Relaxed surfaces of InGa7N8 (Cm)

Miller indices refer to the conventional cell with roughly a = 10.6 Å, b = 6.5 Å, c = 7.8 Å, beta = 133.2°. A slab's termination, or an adsorbate's site, needn't be the most stable one. Unless it was free, the lattice is the bulk crystal's, which may come from another functional.

A (001) slab (14 Ga, 2 In and 16 N atoms), relaxed in r2SCAN with the first 16 atoms held:
32
Lattice="6.1741 0 0 -2.792 5.5067 0 0 0 23.6884" pbc="T T F"
Ga 0.862 1.384 9.985
N -0.817 2.414 9.992
Ga 2.537 4.112 9.985
N 0.859 5.144 9.992
N 2.312 2.372 10.808
Ga 3.972 1.353 10.903
Ga -0.584 4.151 10.906
N -2.263 5.182 10.916
N 4.48 1.041 12.794
In 1.682 2.759 12.772
N -0.121 3.866 12.777
Ga -2.786 5.503 12.803
Ga 3.077 0.003 13.74
Ga 4.771 2.761 13.74
N 1.379 0.947 13.784
N 3.161 3.848 13.784
N 4.343 1.125 7.149
In 6.068 0.065 7.177
N 0.025 3.777 7.288
Ga 1.573 2.826 7.517
N 1.481 1.044 8.13
Ga -1.373 2.728 8.066
N 3.12 3.714 8.13
Ga 0.328 5.498 8.066
N -0.793 2.387 15.627
N 0.895 5.135 15.627
Ga 0.878 1.332 15.696
Ga 2.591 4.121 15.696
Ga 3.814 1.449 16.221
Ga -0.673 4.205 16.24
N 2.278 2.393 16.423
N -2.206 5.147 16.515

A (31-1) slab (28 Ga, 4 In and 32 N atoms), relaxed in r2SCAN with the first 28 atoms held:
64
Lattice="6.4675 0 0 1.6169 9.9053 0 0 0 25.2185" pbc="T T F"
Ga 1.641 0.616 10.355
Ga 4.842 0.63 10.406
N 6.478 1.748 10.413
N 3.237 1.771 10.426
Ga 1.629 5.163 10.625
In 4.843 5.16 10.609
N 6.568 4.706 11.709
N 3.14 4.719 11.753
Ga 1.608 8.12 11.82
Ga 4.869 8.154 11.839
N 3.228 9.202 11.787
N 6.482 9.284 11.926
Ga 3.228 2.814 12.098
Ga 6.483 2.811 12.102
N 4.848 2.336 13.12
N 1.629 2.461 13.117
Ga 6.486 5.779 13.328
Ga 3.22 5.793 13.38
N 1.615 6.933 13.4
N 4.856 6.911 13.386
In 1.604 0.417 13.582
Ga 4.857 0.42 13.598
N 4.946 9.868 14.683
N 7.985 9.881 14.727
Ga 1.63 3.411 14.812
Ga 4.836 3.377 14.793
N 6.456 4.459 14.76
N 3.243 4.541 14.899
In 1.667 9.58 6.914
N 1.102 1.815 7.495
N 2.323 1.826 7.537
N 6.479 6.465 7.523
Ga 4.883 5.565 7.633
N 3.271 6.436 7.562
Ga 1.634 5.632 7.733
Ga 4.784 9.861 7.842
N 4.897 3.906 8.657
N 3.199 9.401 8.727
N 6.449 9.551 8.651
Ga 3.207 3.036 8.929
Ga 6.576 2.98 8.907
N 1.645 4.157 8.986
Ga 6.482 7.638 9.097
Ga 3.238 7.569 9.169
N 4.89 7.21 10.131
N 1.598 7.079 10.151
Ga 1.617 7.958 15.087
Ga 4.855 7.952 15.073
N 3.239 7.464 16.097
N 6.466 7.608 16.088
N 1.616 2.122 16.319
Ga 6.454 1.026 16.366
Ga 3.242 1.053 16.36
N 4.845 2.15 16.355
Ga 3.245 5.509 16.677
In 6.468 5.611 16.715
Ga 3.238 8.785 17.527
Ga 6.463 8.864 17.549
N 1.753 5.031 17.696
N 4.724 5.066 17.733
N 1.635 9.663 17.831
N 4.832 9.687 17.825
Ga 1.225 3.285 17.877
Ga 5.242 3.314 17.891

A (31-2) slab (28 Ga, 4 In and 32 N atoms), relaxed in r2SCAN with the first 28 atoms held:
64
Lattice="6.4675 0 0 -1.6322 9.9128 0 0 0 25.3044" pbc="T T F"
Ga -0.011 7.533 10.471
Ga 3.245 7.538 10.47
N 1.609 8.661 10.486
N 4.857 8.603 10.598
Ga 1.641 2.178 10.704
Ga 4.842 2.219 10.739
N 0.011 1.737 11.748
N 3.237 1.739 11.774
In 1.604 5.169 11.933
Ga 4.857 5.183 11.943
N -0.099 6.392 12.035
N 3.329 6.358 12.004
Ga 1.597 9.713 12.153
Ga 4.859 9.715 12.192
N 3.217 9.211 13.112
N 0.004 9.3 13.247
Ga 0.016 2.793 13.441
Ga 3.228 2.788 13.442
N 4.848 3.916 13.457
N 1.629 3.859 13.569
Ga 3.247 7.346 13.675
Ga -0.019 7.387 13.71
N 1.617 6.905 14.719
N 4.844 6.907 14.745
Ga 1.629 0.438 14.914
In 4.843 0.425 14.904
N 0.101 1.613 14.975
N 3.14 1.647 15.006
N 3.347 8.843 6.948
N 0.015 3.454 7.54
N 3.276 3.541 7.502
N 2.201 8.732 7.456
Ga 4.853 2.611 7.725
Ga 1.671 2.662 7.769
Ga 4.777 7.271 7.857
Ga 1.61 6.968 8.021
In 4.848 9.824 8.726
N 3.249 6.433 8.807
N -0.045 6.46 8.75
Ga 3.299 0.08 9.019
N 1.727 1.148 8.964
N 4.815 1.218 9.053
Ga -0.022 4.525 9.156
Ga 3.291 4.538 9.173
N 1.63 4.037 10.096
N 4.87 4.131 10.261
Ga 4.846 4.962 15.148
Ga 1.624 4.968 15.182
N -0.007 4.483 16.114
N 3.243 4.541 16.198
Ga 1.598 7.946 16.487
Ga 4.857 7.909 16.481
N -0.004 9.072 16.453
N 3.225 8.986 16.576
Ga 0.025 2.638 16.692
Ga 3.224 2.616 16.744
N 4.849 2.131 17.578
Ga 3.232 5.83 17.639
N 1.635 2.196 17.672
Ga 1.222 0.415 17.937
In -0.005 5.661 17.909
Ga 5.276 0.372 17.971
N 1.697 6.761 18.009
N 4.762 6.758 18.028

A (010) slab (28 Ga, 4 In and 32 N atoms), relaxed in r2SCAN+rVV10:
64
Lattice="7.6622 0 0 -0.4809 7.6605 0 0 0 27.2636" pbc="T T F"
N 4.579 3.756 7.063
N -0.203 3.972 7.151
Ga 6.058 2.64 7.264
Ga 5.947 5.034 7.368
Ga 3.483 3.752 8.614
In 0.182 0.05 8.761
N 6.759 1.781 8.779
Ga 0.559 3.286 8.765
N 5.801 6.261 8.775
N 2.194 2.36 8.891
N 2.72 5.515 8.939
Ga 3.997 6.789 9.141
N 4.828 3.622 10.213
N 4.302 0.495 10.446
Ga 2.494 1.291 10.417
Ga 5.655 1.898 10.371
N 0.229 4.31 10.439
Ga 6.115 5.052 10.413
Ga 1.59 5.71 10.454
N 0.76 7.453 10.51
In 3.62 3.816 11.938
N 6.75 1.712 11.995
Ga 0.429 3.154 12.009
N 5.834 6.2 11.997
Ga -0.452 7.64 12.032
N 2.158 2.283 12.063
N 2.672 5.689 12.073
Ga 4.049 7.049 12.081
Ga 2.494 1.244 13.646
Ga 5.648 1.905 13.621
N 0.23 4.307 13.598
Ga 6.085 5.075 13.617
Ga 1.577 5.735 13.642
N 0.717 7.46 13.567
N 4.301 0.477 13.666
N 4.789 3.629 13.697
N 6.744 1.859 15.19
Ga 0.458 3.218 15.182
Ga 3.619 3.81 15.231
N 5.749 6.114 15.201
N 2.244 2.369 15.267
N 2.678 5.542 15.269
Ga 4.019 6.984 15.254
In -0.452 7.646 15.326
N 4.301 0.48 16.825
Ga 5.662 1.88 16.81
N 4.831 3.622 16.754
N 0.231 4.325 16.818
Ga 6.085 5.122 16.847
Ga 2.525 1.222 16.851
Ga 1.583 5.729 16.893
N 0.756 7.453 17.051
Ga 0.406 2.959 18.122
N 6.791 1.685 18.325
N 5.785 6.19 18.373
N 2.211 2.431 18.489
In 3.772 3.88 18.502
N 2.687 5.612 18.484
Ga 4.15 7.117 18.499
Ga 7.074 7.582 18.65
Ga 2.357 1.204 19.896
Ga 1.987 6.47 19.999
N 3.869 0.142 20.113
N 0.507 7.586 20.2

A (001) slab (14 Ga, 2 In and 16 N atoms), relaxed in r2SCAN+rVV10 with the first 16 atoms held:
32
Lattice="6.1609 0 0 -2.787 5.4944 0 0 0 23.7201" pbc="T T F"
N 4.47 1.038 9.972
In 1.677 2.753 9.95
N -0.123 3.858 9.955
Ga -2.781 5.491 9.981
Ga 3.071 0.003 10.917
Ga 4.76 2.754 10.917
N 1.376 0.945 10.96
N 3.153 3.84 10.96
Ga 0.835 1.361 12.76
N -0.839 2.39 12.766
Ga 2.538 4.134 12.76
N 0.863 5.162 12.766
N -2.175 5.118 13.579
Ga 3.881 1.4 13.677
N 2.205 2.429 13.688
Ga -0.519 4.102 13.676
N -0.791 2.391 7.269
N 0.884 5.118 7.269
Ga 0.741 1.436 7.401
Ga 2.428 4.184 7.401
N 2.333 2.351 7.875
Ga 3.99 1.333 8.007
Ga -0.535 4.112 8.018
N -2.209 5.14 8.061
N 4.393 1.086 15.544
N 0.021 3.77 15.598
Ga 1.718 2.728 15.669
In -2.772 5.485 15.661
Ga 2.933 0.092 16.225
Ga 4.618 2.837 16.225
N 1.481 1.103 16.587
N 3.06 3.675 16.587

A (001) slab (21 Ga, 3 In and 24 N atoms), relaxed in r2SCAN+rVV10 with the first 23 atoms held:
48
Lattice="6.1609 0 0 -2.787 5.4944 0 0 0 29.2584" pbc="T T F"
Ga 3.963 1.349 10.896
Ga -0.585 4.142 10.897
N -2.26 5.171 10.908
N 4.47 1.038 12.782
In 1.677 2.753 12.76
N -0.123 3.858 12.765
Ga -2.781 5.491 12.791
Ga 3.071 0.003 13.727
Ga 4.76 2.754 13.727
N 1.376 0.945 13.77
N 3.153 3.84 13.77
Ga 0.835 1.361 15.57
N -0.839 2.39 15.576
Ga 2.538 4.134 15.57
N 0.863 5.162 15.576
N -2.175 5.118 16.389
Ga 3.881 1.4 16.487
N 2.205 2.429 16.498
Ga -0.519 4.102 16.486
In 6.143 0.011 18.35
N 4.343 1.116 18.355
Ga 1.684 2.749 18.381
N -0.012 3.791 18.372
In 6.032 0.079 7.186
N 4.307 1.138 7.18
N 0.012 3.776 7.327
Ga 1.557 2.827 7.56
Ga 3.09 0.003 8.089
Ga 4.769 2.738 8.089
N 1.453 1.046 8.156
N 3.098 3.725 8.156
Ga 0.821 1.377 10.008
N -0.833 2.412 10.014
Ga 2.517 4.139 10.008
N 0.846 5.146 10.014
N 2.296 2.373 10.769
Ga 3.034 0.031 19.255
Ga 4.719 2.775 19.255
N 1.446 1.119 19.361
N 3.03 3.699 19.361
N -0.836 2.401 21.15
N 0.854 5.153 21.15
Ga 0.853 1.394 21.262
Ga 2.517 4.103 21.262
Ga -0.708 4.218 21.743
Ga 3.761 1.474 21.762
N -2.241 5.159 21.967
N 2.235 2.411 22.069

A (001) slab (21 Ga, 3 In and 24 N atoms), relaxed in r2SCAN+rVV10 with the first 24 atoms held:
48
Lattice="6.1609 0 0 -2.787 5.4944 0 0 0 29.3101" pbc="T T F"
Ga 3.071 0.003 10.917
Ga 4.76 2.754 10.917
N 1.376 0.945 10.96
N 3.153 3.84 10.96
Ga 0.835 1.361 12.76
N -0.839 2.39 12.766
Ga 2.538 4.134 12.76
N 0.863 5.162 12.766
N -2.175 5.118 13.579
Ga 3.881 1.4 13.677
N 2.205 2.429 13.688
Ga -0.519 4.102 13.676
In 6.143 0.011 15.54
N 4.343 1.116 15.545
Ga 1.684 2.749 15.571
N -0.012 3.791 15.562
Ga 3.065 0.012 16.507
Ga 4.749 2.756 16.507
N 1.458 1.097 16.55
N 3.055 3.698 16.55
Ga 0.843 1.392 18.35
N -0.833 2.419 18.356
Ga 2.514 4.113 18.35
N 0.84 5.142 18.356
N -0.806 2.402 7.295
N 0.867 5.126 7.295
Ga 0.724 1.442 7.428
Ga 2.415 4.197 7.428
N 2.318 2.36 7.892
Ga 3.974 1.343 8.022
Ga -0.554 4.123 8.047
N -2.228 5.151 8.096
Ga 6.132 0.018 10.033
N 4.45 1.05 10
In 1.666 2.76 9.962
N -0.129 3.862 9.985
Ga 3.912 1.381 19.203
N 2.266 2.392 19.198
Ga -0.623 4.166 19.195
N -2.286 5.187 19.256
N 4.462 1.043 21.139
N -0.122 3.858 21.079
Ga 6.157 0.003 21.242
In 1.655 2.767 21.273
Ga 2.895 0.114 21.762
Ga 4.582 2.861 21.762
N 1.339 0.942 22.163
N 3.14 3.874 22.163
